Relaxed structures: Fm-3m BaS(100) on Fddd BaAu2P4(001)

6 cells of BaS(100) on 4 of BaAu2P4(001), with [011] along [010]; the film is strained by −1.5% and −3.8% in the plane and +1.2% along its normal. The learned potential PET-MAD placed the film on the substrate, for up to three pairs of terminations. DFT then relaxed up to 6 Å on each side of the interface, with the rest of the substrate held and the rest of the film rigid, and the same atoms of each slab alone.

The interface (40 Au, 56 Ba, 80 P and 36 S atoms), relaxed in r2SCAN+rVV10:
212
Lattice="7.1747 5.2573 0 -7.7047 10.5146 0 0 0 57.6" pbc="T T F"
Au -3.839 5.246 6.559
Au 1.675 5.246 6.559
Au -7.691 10.503 6.559
Au -2.178 10.503 6.559
P 1.831 2.926 6.741
P -2.022 8.183 6.741
P 3.492 8.183 6.741
P -0.36 13.44 6.741
P -0.127 2.303 6.763
P -3.98 7.561 6.763
P 1.534 7.561 6.763
P -2.319 12.818 6.763
Ba -1.083 5.254 8.353
Ba 4.431 5.254 8.353
Ba -4.935 10.511 8.353
Ba 0.578 10.511 8.353
P 0.238 1.708 10.106
P 1.428 3.551 10.107
P -3.614 6.966 10.106
P 1.899 6.966 10.106
P -2.424 8.809 10.107
P 3.09 8.809 10.107
P -1.953 12.223 10.106
P -0.763 14.066 10.107
Au -1.923 2.629 10.256
Au -5.775 7.886 10.256
Au -0.262 7.886 10.256
Au -4.114 13.144 10.256
Au -1.096 5.257 11.962
Au 4.418 5.257 11.962
Au -4.948 10.515 11.962
Au 0.566 10.515 11.962
P 0.591 0.924 12.143
P 1.07 4.333 12.143
P -3.261 6.181 12.143
P 2.252 6.182 12.143
P -2.782 9.591 12.143
P 2.731 9.591 12.143
P -1.6 11.439 12.143
P -1.121 14.848 12.143
Ba -1.926 2.629 13.854
Ba 3.587 2.629 13.854
Ba -5.779 7.886 13.854
Ba -0.265 7.886 13.854
P 0.602 4.972 15.566
P 6.115 4.972 15.566
P -2.793 5.542 15.566
P 2.72 5.542 15.566
P -3.251 10.23 15.566
P 2.263 10.23 15.566
P -6.646 10.8 15.566
P -1.132 10.8 15.566
Au 0.831 2.629 15.746
Au -3.022 7.886 15.746
Au 2.492 7.886 15.746
Au -1.361 13.143 15.746
Au -1.926 2.629 17.428
Au 3.587 2.629 17.428
Au -5.779 7.886 17.428
Au -0.265 7.886 17.428
P -2.155 4.972 17.609
P 3.359 4.972 17.609
P -0.036 5.542 17.609
P 5.477 5.542 17.609
P -6.007 10.23 17.609
P -0.494 10.23 17.609
P -3.889 10.8 17.609
P 1.625 10.8 17.609
Ba 0.831 2.629 19.32
Ba -3.022 7.886 19.32
Ba 2.492 7.886 19.32
Ba -1.361 13.143 19.32
P -1.687 4.333 21.031
P 3.827 4.333 21.031
P -0.505 6.181 21.031
P 5.009 6.182 21.031
P -5.539 9.591 21.031
P -0.025 9.591 21.031
P -4.357 11.439 21.031
P 1.157 11.439 21.031
Au 0 0 21.212
Au -3.852 5.257 21.212
Au 1.661 5.257 21.212
Au -2.191 10.515 21.212
Au 0.831 2.629 22.893
Au -3.022 7.886 22.893
Au 2.492 7.886 22.893
Au -1.361 13.143 22.893
P -1.335 3.553 23.074
P 4.178 3.553 23.074
P -0.856 6.962 23.074
P 4.657 6.962 23.074
P -5.188 8.81 23.074
P 0.326 8.81 23.074
P -4.708 12.219 23.074
P 0.805 12.219 23.074
Ba 0 0 24.785
Ba -3.852 5.257 24.785
Ba 1.661 5.257 24.785
Ba -2.191 10.515 24.785
P 2.528 2.344 26.497
P -0.867 2.914 26.497
P -1.324 7.601 26.497
P 4.189 7.601 26.497
P -4.719 8.171 26.497
P 0.794 8.171 26.497
P 0.337 12.858 26.497
P -3.058 13.428 26.497
Au -1.096 5.257 26.677
Au 4.418 5.257 26.677
Au -4.948 10.515 26.677
Au 0.566 10.515 26.677
Au 0.001 0.036 28.382
Au 1.522 5.37 28.39
Au -2.099 10.44 28.392
Au 3.341 10.451 28.374
P 1.853 3.036 28.501
P -2.393 12.791 28.509
P -0.301 13.465 28.521
P -0.242 2.385 28.56
P -3.985 7.519 28.561
P 1.375 7.716 28.603
P -1.867 8.087 28.585
P 3.549 8.126 28.559
Ba 4.383 5.104 30.066
Ba -4.914 10.891 30.132
Ba -1.185 5.069 30.435
Ba 0.568 10.867 30.377
P -3.82 7.588 31.158
P -2.678 9.263 31.827
P -0.487 14.961 31.758
P 1.151 2.641 31.92
P 2.754 8.507 31.897
P -1.855 13.227 31.854
Au -0.586 8.171 32.054
Au 4.896 7.536 32.255
Au 3.514 2.832 32.368
Au -5.707 8.443 32.357
P 1.402 7.026 32.632
P -0.206 1.194 32.796
Ba 0.567 4.129 34.818
Ba 1.58 10.198 34.76
Ba -4.489 11.071 34.773
Ba -2.159 7.618 34.937
S -5.246 8.029 34.946
Ba -1.127 13.63 34.936
S -0.02 1.023 34.991
S -2.486 4.543 35.056
Ba 4.016 6.726 35.144
S 0.974 7.184 35.057
S -1.473 10.6 35.135
S 3.562 3.689 35.184
S 1.541 10.197 38.119
S -4.652 11.063 38.091
Ba 0.007 1.023 38.244
Ba 3.57 3.607 38.237
S 0.506 4.077 38.161
Ba -2.565 4.538 38.18
S 4.088 6.709 38.231
Ba 0.986 7.155 38.238
S -2.082 7.596 38.179
Ba -5.166 8.01 38.162
Ba -1.544 10.657 38.195
S -1.047 13.748 38.213
S -0.01 1.014 41.417
S 3.577 3.643 41.417
Ba 0.5 4.081 41.417
S -2.578 4.519 41.417
Ba 4.087 6.71 41.417
S 1.009 7.148 41.417
Ba -2.069 7.586 41.417
S -5.146 8.024 41.417
Ba 1.519 10.215 41.417
S -1.559 10.653 41.417
Ba -4.637 11.091 41.417
Ba -1.049 13.719 41.417
Ba -0.01 1.014 44.649
Ba 3.577 3.643 44.649
S 0.5 4.081 44.649
Ba -2.578 4.519 44.649
S 4.087 6.71 44.649
Ba 1.009 7.148 44.649
S -2.069 7.586 44.649
Ba -5.146 8.024 44.649
S 1.519 10.215 44.649
Ba -1.559 10.653 44.649
S -4.637 11.091 44.649
S -1.049 13.719 44.649
S -0.006 1.017 47.894
S 3.581 3.646 47.894
Ba 0.503 4.083 47.886
S -2.575 4.522 47.894
Ba 4.091 6.711 47.886
S 1.013 7.151 47.894
Ba -2.065 7.588 47.886
S -5.143 8.027 47.894
Ba 1.523 10.216 47.886
S -1.556 10.656 47.894
Ba -4.633 11.092 47.886
Ba -1.046 13.721 47.886
S 0.507 4.078 51.046
S 4.094 6.707 51.046
S -2.061 7.583 51.046
S 1.526 10.212 51.046
S -4.63 11.088 51.046
S -1.042 13.717 51.046
Ba -0.004 1.009 51.068
Ba 3.583 3.638 51.068
Ba -2.572 4.514 51.068
Ba 1.015 7.143 51.068
Ba -5.141 8.019 51.068
Ba -1.553 10.648 51.068

The strained slab of Fm-3m BaS(100) alone (36 Ba and 36 S atoms), relaxed in r2SCAN+rVV10:
72
Lattice="7.1747 5.2573 0 -7.7047 10.5146 0 0 0 30.24" pbc="T T F"
S -0.02 1.014 7.105
S 3.567 3.645 7.107
Ba 0.489 4.08 7.083
S -2.589 4.523 7.106
Ba 4.077 6.708 7.093
S 0.999 7.15 7.106
Ba -2.078 7.582 7.088
S -5.159 8.026 7.103
Ba 1.507 10.213 7.086
S -1.568 10.652 7.104
Ba -4.647 11.088 7.083
Ba -1.061 13.718 7.083
Ba -0.024 1.016 10.264
Ba 3.561 3.643 10.265
S 0.483 4.085 10.258
Ba -2.593 4.522 10.268
S 4.073 6.713 10.259
Ba 0.993 7.149 10.266
S -2.083 7.588 10.263
Ba -5.162 8.026 10.264
S 1.504 10.218 10.261
Ba -1.574 10.655 10.264
S -4.653 11.092 10.258
S -1.065 13.723 10.258
S -0.027 1.016 13.506
S 3.56 3.645 13.506
Ba 0.482 4.083 13.506
S -2.595 4.521 13.506
Ba 4.07 6.712 13.506
S 0.992 7.15 13.506
Ba -2.086 7.588 13.506
S -5.163 8.026 13.506
Ba 1.502 10.217 13.506
S -1.576 10.655 13.506
Ba -4.654 11.093 13.506
Ba -1.067 13.722 13.506
Ba -0.027 1.016 16.738
Ba 3.56 3.645 16.738
S 0.482 4.083 16.738
Ba -2.595 4.521 16.738
S 4.07 6.712 16.738
Ba 0.992 7.15 16.738
S -2.086 7.588 16.738
Ba -5.163 8.026 16.738
S 1.502 10.217 16.738
Ba -1.576 10.655 16.738
S -4.654 11.093 16.738
S -1.067 13.722 16.738
S -0.023 1.02 19.983
S 3.564 3.648 19.983
Ba 0.486 4.085 19.975
S -2.592 4.524 19.983
Ba 4.074 6.713 19.975
S 0.996 7.153 19.983
Ba -2.082 7.59 19.975
S -5.16 8.029 19.983
Ba 1.505 10.218 19.975
S -1.573 10.658 19.983
Ba -4.65 11.095 19.975
Ba -1.063 13.723 19.975
S 0.49 4.08 23.135
S 4.077 6.709 23.135
S -2.078 7.585 23.135
S 1.509 10.214 23.135
S -4.647 11.09 23.135
S -1.059 13.719 23.135
Ba -0.021 1.011 23.157
Ba 3.566 3.64 23.157
Ba -2.59 4.516 23.157
Ba 0.998 7.145 23.157
Ba -5.158 8.021 23.157
Ba -1.57 10.65 23.157
